Relaxed point defects in Bi14WO24 (P1)

Each is one defect in a periodic cell, named by the atoms that it adds and removes. Nearby atoms may have rearranged, and its site needn't be the most stable one. Unless it was free, the lattice is the bulk crystal's, which may come from another functional.

Ti in place of one Bi atom (Bi27O48TiW2, charge +1), loosely relaxed in r2SCAN:
78
Lattice="-4.4464 4.3533 -8.6187 4.3207 -4.4281 -8.6546 -8.7793 -8.8181 -0.0147" pbc="T T T"
O -1.255 -1.494 -15.893
O -8.407 -6.975 -15.187
O -4.038 -2.547 -15.212
Bi -5.019 -4.26 -14.368
Bi -6.662 -7.904 -14.318
Bi -3.115 -0.76 -14.345
O -6.196 -3.04 -13.158
O -7.733 -9.146 -12.991
O -3.35 -4.696 -12.97
O -1.869 -1.837 -12.995
O -4.675 -9.113 -12.892
O -1.841 1.132 -12.917
O -6.348 -6.252 -12.798
O -8.882 -5.03 -12.764
O -4.656 -0.307 -12.818
Bi -5.793 -10.378 -11.581
Ti -7.52 -5.572 -11.586
Bi -2.281 -3.509 -11.611
Bi -5.783 -1.582 -11.577
Bi -0.64 0.031 -11.581
Bi -3.907 -7.014 -11.439
Bi -3.988 1.847 -11.251
O -8.321 -6.987 -10.821
O -4.08 -2.613 -10.755
O -7.954 -3.796 -10.607
O 0.471 -2.438 -10.608
O -2.421 -8.054 -10.092
O -5.043 -8.391 -9.956
O -5.965 -5.675 -10.046
O -3.037 -5.426 -10.031
O -11.722 -5.331 -9.895
O -5.051 0.297 -9.933
O -2.402 0.83 -9.944
O -9.104 -1.471 -9.206
W -8.173 -2.97 -9.019
Bi -4.588 -4.396 -8.78
W 0.41 -2.617 -8.826
Bi -1.497 -6.4 -8.678
Bi -3.527 -9.393 -8.642
Bi -6.489 -7.386 -8.624
Bi 4.263 -4.381 -8.592
Bi -3.454 -0.619 -8.552
Bi -6.48 1.389 -8.602
Bi -10.284 -6.395 -8.534
O -0.012 -4.311 -8.429
O -6.558 -2.584 -8.372
O 2.032 -2.249 -8.177
O -0.827 -1.499 -8.18
O -9.012 -4.058 -7.889
O -5.547 -5.845 -7.36
O -5.043 -8.487 -7.262
O -2.398 -7.97 -7.329
O -2.888 -5.296 -7.307
O -11.694 -5.313 -7.195
O -5.06 0.291 -7.22
O -2.438 0.848 -7.211
O -3.949 -2.424 -6.557
O -8.395 -6.886 -6.533
Bi -3.88 -6.792 -5.955
Bi -3.989 1.87 -5.853
Bi -2.217 -3.419 -5.77
Bi -7.408 -5.154 -5.716
Bi -5.743 -1.535 -5.721
Bi -5.636 -10.32 -5.646
Bi -0.514 0.136 -5.643
O -3.338 -4.67 -4.511
O -6.174 -6.255 -4.396
O -4.671 -0.297 -4.376
O -1.757 1.264 -4.351
O -1.779 -1.793 -4.303
O -7.664 -9.061 -4.204
O -6.235 -3.098 -4.158
Bi -6.597 -7.819 -2.899
Bi -4.923 -4.277 -2.933
Bi -3.02 -0.767 -2.939
O -3.917 -2.551 -2.095
O -8.34 -6.887 -2.045
O -1.166 -1.392 -1.306

Ti in place of one Bi atom (Bi27O48TiW2, charge -1), loosely relaxed in r2SCAN:
78
Lattice="-4.4464 4.3533 -8.6187 4.3207 -4.4281 -8.6546 -8.7793 -8.8181 -0.0147" pbc="T T T"
O -1.277 -1.489 -15.917
O -8.499 -7.144 -15.124
O -4.147 -2.533 -15.139
Bi -3.124 -0.828 -14.357
Bi -6.637 -7.996 -14.347
Bi -5.055 -4.327 -14.325
O -1.846 -1.933 -13.084
O -6.251 -6.248 -12.95
O -3.372 -4.741 -12.951
O -7.671 -9.126 -12.899
O -8.775 -4.911 -12.933
O -4.736 -0.441 -12.917
O -6.203 -3.418 -12.833
O -1.833 1.351 -12.641
Ti -7.313 -5.306 -11.774
Bi -5.848 -10.368 -11.574
Bi -2.246 -3.507 -11.621
Bi -5.755 -1.649 -11.541
Bi -4.135 -6.784 -11.364
Bi -0.427 0.245 -11.378
Bi -3.806 1.925 -11.304
O -8.144 -6.71 -10.873
O -3.933 -2.448 -10.718
O -7.999 -3.668 -10.606
O -5.679 -5.354 -10.468
O 0.137 -2.422 -10.499
O -5.194 -8.369 -10.051
O -2.515 -8.024 -10.054
O -2.993 -5.406 -9.982
O -11.669 -5.344 -9.927
O -5.067 0.248 -9.936
O -2.404 0.827 -9.88
O -9.094 -1.407 -9.087
W -8.198 -2.93 -8.982
W 0.486 -2.712 -8.759
Bi -3.679 -9.316 -8.699
Bi -6.913 -7.677 -8.72
Bi -4.577 -4.364 -8.733
Bi -6.476 1.403 -8.704
Bi -1.526 -6.483 -8.634
Bi 4.241 -4.354 -8.573
Bi -3.494 -0.636 -8.575
Bi -10.252 -6.433 -8.462
O 0.162 -4.448 -8.491
O 2.236 -2.529 -8.374
O -6.576 -2.607 -8.314
O -9.076 -4.052 -7.915
O -0.672 -1.868 -7.682
O -5.223 -8.444 -7.276
O -2.498 -8.003 -7.298
O -2.852 -5.306 -7.307
O -5.046 0.322 -7.259
O -5.507 -5.577 -7.153
O -11.689 -5.37 -7.188
O -2.4 0.781 -7.159
O -8.416 -6.929 -6.585
O -3.944 -2.452 -6.569
Bi -4.088 -6.77 -5.995
Bi -7.429 -5.167 -5.792
Bi -2.217 -3.491 -5.759
Bi -4.049 1.807 -5.841
Bi -5.742 -1.586 -5.73
Bi -0.56 0.081 -5.65
Bi -5.631 -10.324 -5.635
O -6.231 -6.321 -4.469
O -9.133 -4.789 -4.355
O -3.342 -4.721 -4.441
O -1.781 -1.767 -4.357
O -4.643 -0.296 -4.428
O -6.149 -3.142 -4.259
O -1.807 1.187 -4.293
O -7.685 -9.121 -4.123
Bi -2.991 -0.755 -2.961
Bi -6.612 -7.809 -2.88
Bi -4.951 -4.272 -2.944
O -8.332 -6.856 -2.052
O -3.853 -2.601 -2.141
O -1.157 -1.361 -1.331

Ti in place of one Bi atom (Bi27O48TiW2, atomic moments summing to 0.6 μB), loosely relaxed in r2SCAN:
78
Lattice="-4.4464 4.3533 -8.6187 4.3207 -4.4281 -8.6546 -8.7793 -8.8181 -0.0147" pbc="T T T"
O -1.283 -1.487 -15.913
O -8.48 -7.097 -15.169
O -4.152 -2.538 -15.129
Bi -6.647 -7.966 -14.36
Bi -5.055 -4.323 -14.301
Bi -3.143 -0.823 -14.338
O -1.85 -1.9 -13.053
O -8.79 -4.915 -12.954
O -7.7 -9.118 -12.945
O -6.263 -6.253 -12.928
O -3.384 -4.735 -12.912
O -4.747 -0.445 -12.899
O -6.225 -3.416 -12.824
O -1.838 1.273 -12.75
Ti -7.366 -5.344 -11.766
Bi -5.828 -10.376 -11.593
Bi -2.255 -3.496 -11.609
Bi -5.775 -1.66 -11.538
Bi -0.493 0.235 -11.483
Bi -4.107 -6.799 -11.359
Bi -3.883 1.928 -11.268
O -8.217 -6.736 -10.906
O -3.974 -2.5 -10.693
O -8.013 -3.721 -10.585
O 0.219 -2.363 -10.506
O -5.726 -5.479 -10.364
O -5.146 -8.354 -9.991
O -2.483 -8.015 -10.048
O -2.992 -5.392 -9.99
O -11.691 -5.332 -9.925
O -5.056 0.27 -9.931
O -2.402 0.841 -9.891
O -9.121 -1.438 -9.093
W -8.203 -2.948 -8.972
Bi -4.578 -4.372 -8.755
W 0.503 -2.715 -8.77
Bi -3.616 -9.346 -8.705
Bi -6.479 1.398 -8.676
Bi -6.71 -7.51 -8.627
Bi -1.519 -6.466 -8.621
Bi 4.245 -4.357 -8.565
Bi -3.487 -0.62 -8.571
Bi -10.27 -6.411 -8.481
O 0.161 -4.449 -8.507
O 2.235 -2.461 -8.375
O -6.581 -2.604 -8.319
O -9.059 -4.065 -7.879
O -0.627 -1.788 -7.739
O -5.177 -8.47 -7.267
O -2.486 -8.002 -7.281
O -5.557 -5.791 -7.336
O -2.889 -5.302 -7.303
O -5.043 0.322 -7.252
O -11.704 -5.353 -7.196
O -2.4 0.802 -7.166
O -8.386 -6.914 -6.586
O -3.966 -2.477 -6.55
Bi -4.058 -6.804 -5.995
Bi -7.433 -5.154 -5.753
Bi -4.044 1.822 -5.842
Bi -5.64 -10.334 -5.659
Bi -2.223 -3.486 -5.745
Bi -5.747 -1.582 -5.722
Bi -0.55 0.103 -5.648
O -6.207 -6.321 -4.475
O -9.112 -4.77 -4.356
O -3.336 -4.721 -4.435
O -4.652 -0.295 -4.415
O -1.782 -1.769 -4.344
O -1.792 1.213 -4.303
O -6.167 -3.143 -4.243
O -7.681 -9.119 -4.137
Bi -3.008 -0.761 -2.958
Bi -6.606 -7.814 -2.892
Bi -4.949 -4.267 -2.933
O -8.319 -6.827 -2.071
O -3.87 -2.586 -2.127
O -1.15 -1.38 -1.331
